Relaxed structures from a DFT study of Si at the Σ3 (111)[1-10] symmetric tilt grain boundary in bcc Mo

They can include metastable forms and reference structures, such as a clean host or a free molecule. Learned potentials proposed many of the starting structures, and made any amorphous part.

A slab (119 Mo and 1 Si atoms), relaxed in r2SCAN with the first 20 atoms held:
120
Lattice="8.9117 0 0 4.4559 7.7178 0 0 0 39.11" pbc="T T F"
Mo 5.629 3.098 18.113
Mo 10.085 3.098 18.113
Mo 7.857 6.957 18.113
Mo 12.313 6.957 18.113
Mo 1.177 0.522 18.783
Mo 5.633 0.522 18.783
Mo 3.405 4.381 18.783
Mo 7.861 4.381 18.783
Mo 3.335 1.945 20.019
Mo 7.791 1.945 20.019
Mo 5.563 5.804 20.019
Mo 10.019 5.804 20.019
Mo 1.04 0.786 21.205
Mo 5.496 0.786 21.205
Mo 3.268 4.644 21.205
Mo 7.724 4.644 21.205
Mo 5.498 3.351 21.928
Mo 9.954 3.351 21.928
Mo 7.726 7.21 21.928
Mo 12.182 7.21 21.928
Mo 3.406 1.802 6.501
Mo 7.862 1.802 6.501
Mo 5.634 5.661 6.501
Mo 10.089 5.661 6.501
Mo 5.634 3.093 7.222
Mo 10.09 3.093 7.222
Mo 7.862 6.952 7.222
Mo 12.318 6.952 7.222
Mo 1.178 0.519 7.931
Mo 5.634 0.519 7.931
Mo 3.406 4.378 7.931
Mo 7.862 4.378 7.931
Mo 3.406 1.807 8.952
Mo 7.862 1.807 8.952
Mo 5.634 5.665 8.952
Mo 10.09 5.665 8.952
Mo 5.634 3.092 9.841
Mo 10.09 3.092 9.841
Mo 7.862 6.951 9.841
Mo 12.318 6.951 9.841
Mo 1.178 0.521 10.788
Mo 5.634 0.521 10.788
Mo 3.406 4.38 10.788
Mo 7.862 4.38 10.788
Mo 3.406 1.808 11.69
Mo 7.862 1.808 11.69
Mo 5.634 5.667 11.69
Mo 10.09 5.667 11.69
Mo 5.634 3.091 12.614
Mo 10.09 3.091 12.614
Mo 7.862 6.95 12.614
Mo 12.318 6.95 12.614
Mo 1.179 0.518 13.51
Mo 5.635 0.518 13.509
Mo 3.406 4.377 13.509
Mo 7.863 4.377 13.509
Mo 3.407 1.802 14.419
Mo 7.863 1.802 14.419
Mo 5.635 5.661 14.42
Mo 10.091 5.661 14.419
Mo 5.635 3.09 15.319
Mo 10.091 3.09 15.32
Mo 7.863 6.949 15.319
Mo 12.319 6.949 15.319
Mo 1.176 0.525 16.219
Mo 5.632 0.525 16.22
Mo 3.404 4.384 16.22
Mo 7.86 4.384 16.22
Mo 3.407 1.802 17.154
Mo 7.863 1.802 17.153
Mo 5.635 5.661 17.153
Mo 10.091 5.661 17.153
Mo 3.264 2.072 22.858
Mo 7.724 2.072 22.858
Mo 5.494 5.935 22.859
Mo 9.95 5.932 22.863
Mo 1.041 0.782 23.799
Mo 5.498 0.779 23.796
Mo 3.268 4.642 23.795
Mo 7.727 4.642 23.795
Mo 5.494 3.358 24.667
Mo 9.95 3.356 24.682
Mo 7.719 7.22 24.682
Mo 12.18 7.22 24.682
Mo 3.269 2.073 25.583
Mo 7.718 2.074 25.582
Mo 5.494 5.927 25.582
Mo 9.95 5.93 25.586
Mo 1.039 0.784 26.5
Mo 5.495 0.784 26.493
Mo 3.267 4.643 26.492
Mo 7.723 4.644 26.492
Mo 5.495 3.357 27.399
Mo 9.951 3.356 27.41
Mo 7.721 7.218 27.409
Mo 12.181 7.218 27.409
Mo 3.262 2.069 28.328
Mo 7.727 2.069 28.328
Mo 5.495 5.937 28.328
Mo 9.951 5.931 28.337
Mo 1.039 0.784 29.283
Mo 5.495 0.768 29.253
Mo 3.252 4.651 29.251
Mo 7.737 4.651 29.251
Mo 5.495 3.357 30.008
Mo 9.95 3.345 30.165
Mo 7.711 7.221 30.164
Mo 12.19 7.222 30.164
Mo 3.294 2.084 31.144
Mo 7.697 2.083 31.144
Mo 5.495 5.894 31.148
Mo 9.951 5.93 31.101
Mo 1.039 0.787 31.894
Mo 5.495 0.771 31.873
Mo 3.256 4.647 31.871
Mo 7.733 4.647 31.872
Si 5.495 3.355 32.504
Mo 9.951 3.353 32.618
Mo 7.72 7.213 32.616
Mo 12.182 7.213 32.616

A slab (120 Mo and 1 Si atoms), relaxed in r2SCAN with the first 20 atoms held:
121
Lattice="8.9117 0 0 4.4559 7.7178 0 0 0 39.11" pbc="T T F"
Mo 5.629 3.098 18.113
Mo 10.085 3.098 18.113
Mo 7.857 6.957 18.113
Mo 12.313 6.957 18.113
Mo 1.177 0.522 18.783
Mo 5.633 0.522 18.783
Mo 3.405 4.381 18.783
Mo 7.861 4.381 18.783
Mo 3.335 1.945 20.019
Mo 7.791 1.945 20.019
Mo 5.563 5.804 20.019
Mo 10.019 5.804 20.019
Mo 1.04 0.786 21.205
Mo 5.496 0.786 21.205
Mo 3.268 4.644 21.205
Mo 7.724 4.644 21.205
Mo 5.498 3.351 21.928
Mo 9.954 3.351 21.928
Mo 7.726 7.21 21.928
Mo 12.182 7.21 21.928
Mo 3.405 1.798 6.502
Mo 7.86 1.798 6.502
Mo 5.632 5.657 6.502
Mo 10.088 5.657 6.502
Mo 5.633 3.089 7.222
Mo 10.089 3.089 7.222
Mo 7.861 6.948 7.222
Mo 12.316 6.948 7.222
Mo 1.177 0.515 7.932
Mo 5.633 0.515 7.932
Mo 3.405 4.374 7.932
Mo 7.861 4.374 7.932
Mo 3.405 1.803 8.953
Mo 7.861 1.803 8.953
Mo 5.633 5.662 8.953
Mo 10.089 5.662 8.953
Mo 5.633 3.089 9.841
Mo 10.089 3.089 9.841
Mo 7.861 6.948 9.841
Mo 12.317 6.948 9.841
Mo 1.177 0.518 10.788
Mo 5.633 0.518 10.788
Mo 3.405 4.377 10.788
Mo 7.861 4.377 10.789
Mo 3.405 1.805 11.69
Mo 7.861 1.805 11.69
Mo 5.633 5.664 11.69
Mo 10.089 5.664 11.69
Mo 5.634 3.089 12.614
Mo 10.09 3.089 12.615
Mo 7.862 6.947 12.614
Mo 12.318 6.947 12.614
Mo 1.178 0.516 13.509
Mo 5.634 0.516 13.509
Mo 3.406 4.375 13.509
Mo 7.862 4.375 13.51
Mo 3.406 1.801 14.42
Mo 7.862 1.801 14.42
Mo 5.634 5.66 14.42
Mo 10.09 5.66 14.42
Mo 5.635 3.089 15.32
Mo 10.091 3.089 15.32
Mo 7.863 6.948 15.32
Mo 12.319 6.948 15.32
Mo 1.176 0.524 16.22
Mo 5.631 0.524 16.221
Mo 3.404 4.383 16.221
Mo 7.859 4.383 16.22
Mo 3.407 1.802 17.153
Mo 7.863 1.802 17.153
Mo 5.635 5.66 17.153
Mo 10.09 5.66 17.153
Mo 3.266 2.073 22.866
Mo 7.722 2.074 22.865
Mo 5.494 5.931 22.866
Mo 9.949 5.931 22.866
Mo 1.041 0.78 23.795
Mo 5.499 0.78 23.795
Mo 3.27 4.641 23.795
Mo 7.725 4.641 23.795
Mo 5.494 3.359 24.685
Mo 9.949 3.359 24.685
Mo 7.722 7.216 24.686
Mo 12.178 7.218 24.686
Mo 3.266 2.07 25.575
Mo 7.722 2.071 25.583
Mo 5.495 5.929 25.583
Mo 9.949 5.928 25.583
Mo 1.033 0.78 26.5
Mo 5.5 0.78 26.5
Mo 3.267 4.65 26.499
Mo 7.723 4.642 26.498
Mo 5.497 3.358 27.409
Mo 9.95 3.358 27.409
Mo 7.723 7.213 27.41
Mo 12.179 7.216 27.412
Mo 3.267 2.071 28.292
Mo 7.723 2.069 28.337
Mo 5.493 5.931 28.337
Mo 9.953 5.931 28.337
Mo 1.024 0.774 29.247
Mo 5.51 0.774 29.247
Mo 3.267 4.659 29.247
Mo 7.723 4.642 29.265
Mo 5.499 3.358 30.151
Mo 9.947 3.358 30.151
Mo 7.723 7.208 30.152
Mo 12.179 7.214 30.205
Mo 3.267 2.067 30.917
Mo 7.723 2.067 31.157
Mo 5.493 5.925 31.157
Mo 9.953 5.925 31.157
Mo 1.06 0.793 31.933
Mo 5.474 0.793 31.933
Mo 3.267 4.618 31.936
Mo 7.723 4.641 31.888
Mo 7.723 7.228 32.65
Mo 5.479 3.342 32.651
Mo 9.966 3.343 32.651
Mo 12.179 7.214 32.667
Si 3.266 2.068 33.411

A slab (119 Mo and 1 Si atoms), relaxed in r2SCAN with the first 20 atoms held:
120
Lattice="8.9117 0 0 4.4559 7.7178 0 0 0 39.11" pbc="T T F"
Mo 5.629 3.098 18.113
Mo 10.085 3.098 18.113
Mo 7.857 6.957 18.113
Mo 12.313 6.957 18.113
Mo 1.177 0.522 18.783
Mo 5.633 0.522 18.783
Mo 3.405 4.381 18.783
Mo 7.861 4.381 18.783
Mo 3.335 1.945 20.019
Mo 7.791 1.945 20.019
Mo 5.563 5.804 20.019
Mo 10.019 5.804 20.019
Mo 1.04 0.786 21.205
Mo 5.496 0.786 21.205
Mo 3.268 4.644 21.205
Mo 7.724 4.644 21.205
Mo 5.498 3.351 21.928
Mo 9.954 3.351 21.928
Mo 7.726 7.21 21.928
Mo 12.182 7.21 21.928
Mo 3.413 1.811 6.539
Mo 7.852 1.81 6.539
Mo 5.633 5.652 6.542
Mo 10.089 5.663 6.502
Mo 10.089 3.085 7.216
Mo 7.854 6.955 7.216
Mo 12.324 6.955 7.216
Si 5.633 3.09 7.269
Mo 1.177 0.521 7.899
Mo 5.633 0.509 7.957
Mo 3.396 4.383 7.954
Mo 7.87 4.383 7.954
Mo 10.089 5.665 8.944
Mo 3.444 1.828 8.964
Mo 7.823 1.828 8.964
Mo 5.633 5.624 8.966
Mo 10.089 3.091 9.843
Mo 7.859 6.953 9.844
Mo 12.319 6.953 9.844
Mo 5.633 3.093 9.938
Mo 1.178 0.522 10.748
Mo 5.633 0.512 10.793
Mo 3.397 4.385 10.792
Mo 7.87 4.385 10.792
Mo 3.397 1.803 11.707
Mo 7.87 1.803 11.707
Mo 5.633 5.677 11.708
Mo 10.089 5.667 11.684
Mo 5.634 3.092 12.61
Mo 10.09 3.084 12.613
Mo 7.854 6.955 12.612
Mo 12.325 6.955 12.612
Mo 1.178 0.519 13.516
Mo 5.634 0.519 13.517
Mo 3.406 4.378 13.517
Mo 7.862 4.378 13.517
Mo 3.411 1.806 14.417
Mo 7.858 1.805 14.417
Mo 5.634 5.658 14.418
Mo 10.09 5.663 14.415
Mo 5.635 3.091 15.339
Mo 10.091 3.089 15.328
Mo 7.862 6.951 15.327
Mo 12.319 6.951 15.326
Mo 1.176 0.526 16.218
Mo 5.632 0.523 16.221
Mo 3.402 4.386 16.221
Mo 7.862 4.386 16.221
Mo 3.405 1.801 17.163
Mo 7.864 1.801 17.163
Mo 5.635 5.663 17.162
Mo 10.091 5.661 17.158
Mo 3.266 2.073 22.865
Mo 7.722 2.073 22.865
Mo 5.494 5.933 22.865
Mo 9.95 5.933 22.865
Mo 1.042 0.782 23.8
Mo 5.498 0.782 23.8
Mo 3.27 4.641 23.8
Mo 7.726 4.641 23.8
Mo 5.494 3.359 24.684
Mo 9.95 3.359 24.684
Mo 7.722 7.218 24.684
Mo 12.177 7.218 24.684
Mo 3.266 2.071 25.588
Mo 7.722 2.071 25.588
Mo 5.494 5.93 25.588
Mo 9.95 5.93 25.587
Mo 1.039 0.783 26.494
Mo 5.495 0.783 26.494
Mo 3.267 4.642 26.494
Mo 7.723 4.642 26.494
Mo 5.495 3.357 27.411
Mo 9.951 3.357 27.411
Mo 7.723 7.216 27.411
Mo 12.179 7.216 27.411
Mo 3.267 2.071 28.324
Mo 7.723 2.071 28.324
Mo 5.495 5.931 28.324
Mo 9.95 5.93 28.324
Mo 1.039 0.782 29.26
Mo 5.495 0.782 29.26
Mo 3.267 4.641 29.26
Mo 7.723 4.641 29.26
Mo 5.495 3.355 30.152
Mo 9.951 3.356 30.152
Mo 7.723 7.214 30.152
Mo 12.179 7.214 30.152
Mo 3.267 2.066 31.159
Mo 7.723 2.066 31.159
Mo 5.495 5.925 31.159
Mo 9.951 5.925 31.159
Mo 1.039 0.782 31.882
Mo 5.495 0.782 31.882
Mo 3.267 4.641 31.882
Mo 7.723 4.641 31.882
Mo 5.495 3.349 32.606
Mo 9.951 3.349 32.606
Mo 7.723 7.208 32.606
Mo 12.179 7.208 32.606

A slab (120 Mo and 1 Si atoms), relaxed in r2SCAN with the first 20 atoms held:
121
Lattice="8.9117 0 0 4.4559 7.7178 0 0 0 39.11" pbc="T T F"
Mo 5.629 3.098 18.113
Mo 10.085 3.098 18.113
Mo 7.857 6.957 18.113
Mo 12.313 6.957 18.113
Mo 1.177 0.522 18.783
Mo 5.633 0.522 18.783
Mo 3.405 4.381 18.783
Mo 7.861 4.381 18.783
Mo 3.335 1.945 20.019
Mo 7.791 1.945 20.019
Mo 5.563 5.804 20.019
Mo 10.019 5.804 20.019
Mo 1.04 0.786 21.205
Mo 5.496 0.786 21.205
Mo 3.268 4.644 21.205
Mo 7.724 4.644 21.205
Mo 5.498 3.351 21.928
Mo 9.954 3.351 21.928
Mo 7.726 7.21 21.928
Mo 12.182 7.21 21.928
Si 3.405 4.377 5.706
Mo 7.861 1.804 6.446
Mo 3.405 1.818 6.464
Mo 5.619 5.652 6.463
Mo 10.103 5.653 6.463
Mo 5.61 3.103 7.177
Mo 10.112 3.103 7.177
Mo 7.861 6.949 7.218
Mo 12.317 6.924 7.174
Mo 1.174 0.517 7.943
Mo 5.636 0.517 7.943
Mo 7.861 4.375 7.943
Mo 3.405 4.376 8.196
Mo 7.861 1.804 8.903
Mo 3.406 1.797 8.957
Mo 5.639 5.667 8.958
Mo 10.084 5.667 8.958
Mo 7.861 6.949 9.842
Mo 5.65 3.081 9.861
Mo 10.073 3.081 9.861
Mo 12.317 6.968 9.862
Mo 1.176 0.519 10.778
Mo 5.635 0.52 10.778
Mo 3.406 4.377 10.823
Mo 7.861 4.376 10.778
Mo 3.406 1.803 11.697
Mo 7.862 1.806 11.694
Mo 5.635 5.665 11.698
Mo 10.088 5.665 11.698
Mo 5.639 3.086 12.612
Mo 10.085 3.086 12.612
Mo 7.862 6.947 12.613
Mo 12.318 6.955 12.612
Mo 1.179 0.515 13.518
Mo 5.634 0.515 13.518
Mo 3.406 4.375 13.528
Mo 7.862 4.375 13.518
Mo 3.407 1.799 14.421
Mo 7.862 1.801 14.423
Mo 5.635 5.66 14.422
Mo 10.09 5.66 14.422
Mo 5.636 3.088 15.331
Mo 10.09 3.088 15.331
Mo 7.863 6.948 15.328
Mo 12.319 6.949 15.332
Mo 1.177 0.523 16.221
Mo 5.63 0.523 16.221
Mo 3.404 4.382 16.22
Mo 7.86 4.384 16.221
Mo 3.407 1.801 17.158
Mo 7.863 1.801 17.161
Mo 5.636 5.66 17.158
Mo 10.09 5.66 17.158
Mo 3.266 2.073 22.866
Mo 7.722 2.073 22.866
Mo 5.494 5.932 22.866
Mo 9.95 5.932 22.866
Mo 1.042 0.782 23.799
Mo 5.498 0.782 23.799
Mo 3.27 4.641 23.8
Mo 7.725 4.641 23.799
Mo 5.494 3.359 24.684
Mo 9.949 3.359 24.684
Mo 7.722 7.218 24.684
Mo 12.178 7.218 24.684
Mo 3.266 2.07 25.587
Mo 7.722 2.07 25.587
Mo 5.494 5.929 25.587
Mo 9.95 5.929 25.587
Mo 1.039 0.783 26.493
Mo 5.495 0.783 26.493
Mo 3.267 4.641 26.493
Mo 7.723 4.642 26.493
Mo 5.495 3.357 27.41
Mo 9.951 3.357 27.41
Mo 7.723 7.216 27.41
Mo 12.179 7.216 27.41
Mo 3.267 2.071 28.324
Mo 7.723 2.071 28.324
Mo 5.495 5.93 28.324
Mo 9.95 5.93 28.324
Mo 1.039 0.782 29.259
Mo 5.495 0.782 29.259
Mo 3.267 4.641 29.259
Mo 7.723 4.641 29.259
Mo 5.495 3.355 30.152
Mo 9.951 3.355 30.152
Mo 7.723 7.214 30.151
Mo 12.179 7.214 30.152
Mo 3.267 2.066 31.158
Mo 7.723 2.066 31.158
Mo 5.495 5.925 31.158
Mo 9.951 5.925 31.158
Mo 1.039 0.782 31.881
Mo 5.495 0.781 31.881
Mo 3.267 4.64 31.881
Mo 7.723 4.64 31.881
Mo 5.495 3.349 32.605
Mo 9.951 3.349 32.605
Mo 7.723 7.208 32.605
Mo 12.179 7.208 32.605
